Relaxed structures from a DFT study of gaseous BaH; name: barium monohydride

They can include metastable forms and fragments. An ion may have rearranged or come apart. Learned potentials proposed many of the starting structures.

The neutral form of BaH (1 Ba and 1 H atoms, doublet), relaxed in ωB97X-D3(BJ):
2
pbc="F F F"
Ba 0.875 -0.292 -0.627
H -0.875 0.292 0.627

The cation of BaH (1 Ba and 1 H atoms, charge +1, singlet), relaxed in ωB97X-D3(BJ):
2
pbc="F F F"
Ba 0.834 -0.29 -0.582
H -0.834 0.29 0.582

The anion of BaH (1 Ba and 1 H atoms, charge -1, singlet), relaxed in ωB97X-D3(BJ):
2
pbc="F F F"
Ba 0.913 -0.32 -0.66
H -0.913 0.32 0.66
